Relaxed structures: Sr on InAs(110)

The contact is strained to fit the semiconductor's face, in one or more orientations, and the learned potential PET-MAD chose the terminations. DFT then relaxed each cell, with the semiconductor's middle held.

A periodic cell with two interfaces (As38In37Sr21), relaxed in r2SCAN:
96
Lattice="0 6.1079 0 -12.9569 0 0 5.012 -3.3477 37.2755" pbc="T T T"
In -8.638 0 1.08
In -4.319 0 1.08
In 0 0 1.08
As -10.797 1.527 1.08
As -6.478 1.527 1.08
As -2.159 1.527 1.08
In -10.797 3.054 3.239
In -6.478 3.054 3.239
In -2.159 3.054 3.239
As -8.638 4.581 3.239
As -4.319 4.581 3.239
As 0 4.581 3.239
In -8.638 0 5.399
In -4.319 0 5.399
In 0 0 5.399
As -10.797 1.527 5.399
As -6.478 1.527 5.399
As -2.159 1.527 5.399
In -2.04 2.977 7.536
In -6.427 3.119 7.547
As -8.624 4.606 7.544
In -10.85 3.058 7.607
As -4.287 4.729 7.58
As 0.011 4.693 7.689
In -5 0.743 9.168
As -2.672 1.983 9.961
Sr -2.083 5.122 9.963
In -8.686 -0.74 10.146
In -10.001 2.415 10.296
In -6.933 2.579 10.541
As -6.042 -0.969 11.02
In -8.161 0.861 12.697
Sr -0.794 2.392 12.704
Sr -4.316 0.865 12.801
As -1.432 -0.639 12.916
As -10.633 2.498 12.886
Sr 1.773 -0.567 13.181
Sr -7.063 3.927 13.793
In -3.358 3.893 14.115
As -4.787 -0.421 15.715
Sr -1.331 -0.255 15.981
Sr 1.943 2.738 16.015
As -1.508 2.793 16.154
As 1.738 -0.302 16.314
Sr -8.055 -0.071 16.57
As -7.878 2.951 16.575
Sr -4.735 2.592 16.668
Sr -5.001 -0.428 19.03
Sr 2.134 -0.532 19.228
Sr -1.318 2.567 19.221
Sr -7.803 2.832 19.676
As -7.876 -0.2 19.761
As -4.314 2.699 19.772
In 1.552 2.361 21.221
Sr -2.48 -0.928 22.471
Sr -8.11 -0.103 22.738
Sr -4.784 2.197 22.654
In -0.932 2.203 22.855
As -9.208 2.954 22.87
Sr 1.269 -0.81 23.192
As -5.265 -1.034 23.741
As -0.841 -1.987 24.981
In -1.417 0.821 25.332
Sr 1.844 2.391 25.398
Sr -7.47 3.548 25.519
As 3.137 -0.488 25.616
In -4.767 0.851 25.6
Sr -3.366 3.708 26.47
Sr 0.672 -0.711 27.57
In -5.945 -0.33 27.898
In -8.749 0.283 27.933
In -2.765 0.575 28.003
In 0.798 2.442 29.366
As -1.6 -1.545 29.48
As 2.917 -1.575 29.58
In -8.158 2.65 29.63
As -5.802 -2.096 29.793
In -3.491 2.707 29.762
In -5.785 -0.294 31.877
In -1.466 -0.294 31.877
In 2.853 -0.294 31.877
As -7.945 1.233 31.877
As -3.626 1.233 31.877
As 0.693 1.233 31.877
As -5.785 -1.821 34.036
As -1.466 -1.821 34.036
As 2.853 -1.821 34.036
In -7.945 2.76 34.036
In -3.626 2.76 34.036
In 0.693 2.76 34.036
In -5.785 -0.294 36.196
In -1.466 -0.294 36.196
In 2.853 -0.294 36.196
As -7.945 1.233 36.196
As -3.626 1.233 36.196
As 0.693 1.233 36.196

A periodic cell with two interfaces (As27In24Sr17), relaxed in r2SCAN:
68
Lattice="4.319 6.1079 0 -4.319 6.1079 0 -1.0501 1.6126 41.1392" pbc="T T T"
In 0 6.108 1.08
As -2.16 7.635 1.08
As 2.16 7.635 1.08
In 0 12.216 1.08
As 0 4.581 3.239
In -2.16 9.162 3.239
In 2.159 9.162 3.239
As 0 10.689 3.239
In 0 6.108 5.399
As -2.16 7.635 5.399
As 2.16 7.635 5.399
In 0 12.216 5.399
As -0.03 4.558 7.519
In 2.125 9.123 7.57
In -2.15 9.175 7.555
As 0.011 10.722 7.582
In -0.126 6.013 9.732
As -2.126 7.806 9.777
As 2.169 7.91 9.937
In 0.116 12.08 9.897
In 2.024 5.647 11.613
Sr 0.118 2.941 11.743
Sr 0.042 8.851 12.001
In -2.076 5.519 12.212
As -2.233 7.725 13.911
As -1.822 3.314 14.211
Sr 3.582 6.356 14.33
Sr -0.71 5.833 15.661
Sr 0.721 2.822 16.513
Sr 0.72 9.3 16.665
As 2.671 5.414 17.057
As -1.332 4.282 18.357
In -1.618 8.842 19.135
Sr -3.668 5.894 19.348
Sr 0.815 6.206 19.4
Sr -0.81 3.224 21.187
Sr -0.824 9.26 22.237
Sr -3.126 6.298 24.04
Sr 1.227 6.229 24.083
Sr -1.094 3.231 25.799
As -1.006 6.237 26.201
As -0.915 12.442 26.241
Sr -1.076 9.339 26.361
Sr 1.186 6.196 28.291
Sr -3.103 6.375 28.482
As -2.759 9.407 29.117
In -0.123 8.92 29.566
Sr -1.228 3.107 30.171
As -1.018 6.229 31.126
As -1.149 12.589 31.312
In 1.261 4.741 31.518
In 0.818 10.905 31.538
In -1.032 7.591 33.463
In -1.096 1.656 33.633
As -3.174 9.21 33.571
As 1.048 9.279 33.612
In -3.21 4.667 35.741
In 1.109 4.667 35.741
As -1.05 6.194 35.741
As -1.05 12.302 35.741
In -1.05 1.613 37.9
In -1.05 7.721 37.9
As -3.21 9.248 37.9
As 1.109 9.248 37.9
In -3.21 4.667 40.06
In 1.109 4.667 40.06
As -1.05 6.194 40.06
As -1.05 12.302 40.06

A periodic cell with two interfaces (As42In38Sr21), relaxed in r2SCAN:
101
Lattice="4.319 6.1079 0 -8.6379 6.1079 0 0.8284 0.8749 40.2552" pbc="T T T"
In -4.319 6.108 1.08
In 0 6.108 1.08
In 4.319 6.108 1.08
As -6.478 7.635 1.08
As -2.16 7.635 1.08
As 2.159 7.635 1.08
In -2.16 3.054 3.239
In 2.16 3.054 3.239
As -4.319 4.581 3.239
As 0 4.581 3.239
In -2.159 9.162 3.239
As -4.319 10.689 3.239
In -4.319 6.108 5.399
In 0 6.108 5.399
In 4.319 6.108 5.399
As -6.478 7.635 5.399
As -2.159 7.635 5.399
As 2.159 7.635 5.399
In -2.077 3.131 7.519
As -4.326 4.53 7.473
As -4.394 10.641 7.491
In -2.206 9.138 7.559
As 0.077 4.673 7.657
In -6.522 9.029 7.653
In -4.094 5.993 9.63
In 3.996 5.825 9.775
In 0.02 6.312 9.849
As -2.184 7.822 9.835
As 2.175 7.938 9.809
As -6.428 7.485 9.863
In -3.18 3.676 11.591
Sr -2.208 10.591 11.61
In -5.489 9.347 11.737
Sr -0.068 1.796 12.304
In 0.968 5.188 12.352
Sr -2.974 7.052 12.778
As -0.541 8.694 13.316
As -6.068 6.787 13.632
As -1.389 4.409 13.65
As 2.661 6.173 14.411
Sr -4.263 4.704 15.368
Sr -5.671 9.32 15.39
In -1.123 2.541 15.605
In -7.737 6.286 15.617
Sr -0.08 6.792 15.563
As -3.087 7.481 16.456
As 1.305 8.874 17.724
In -5.318 6.723 17.94
Sr -3.015 9.886 18.363
Sr -0.149 1.731 18.645
As -6.045 9.253 18.664
Sr -2.143 5.65 18.766
Sr 0.378 8.927 20.697
Sr 1.902 4.959 20.947
Sr -5.462 7.222 21.187
As -6.208 9.264 23.244
Sr -1.595 5.857 23.493
Sr -3.259 10.049 23.465
Sr -0.349 1.957 23.623
Sr -5.403 7.249 25.451
As -2.352 7.926 25.472
As -3.886 12.058 25.611
As -1.054 3.934 25.794
Sr 0.353 9.268 25.832
Sr 1.898 4.81 25.923
Sr -3.141 9.929 27.657
Sr -1.674 6.038 27.906
Sr -0.142 1.718 27.974
As -5.887 8.78 28.139
In -5.196 6.159 28.533
In 0.878 7.958 28.855
As -3.304 11.554 30.313
In 2.954 4.047 30.408
As 0.686 5.527 30.356
In -1.587 3.705 30.523
In -1.086 9.703 30.508
As -3.514 5.617 30.599
In -7.741 6.906 32.601
As -5.688 8.611 32.618
As -1.319 2.314 32.749
In 0.809 6.882 32.66
In -3.539 7.074 32.756
As -1.305 8.459 32.803
In -1.331 3.929 34.856
As -3.491 5.456 34.856
As 0.828 5.456 34.856
In -5.65 10.037 34.856
In -1.331 10.037 34.856
As -3.491 11.564 34.856
As -1.331 2.402 37.016
In -7.809 6.983 37.016
In -3.491 6.983 37.016
In 0.828 6.983 37.016
As -5.65 8.51 37.016
As -1.331 8.51 37.016
In -1.331 3.929 39.175
As -3.491 5.456 39.175
As 0.828 5.456 39.175
In -5.65 10.037 39.175
In -1.331 10.037 39.175
As -3.491 11.564 39.175
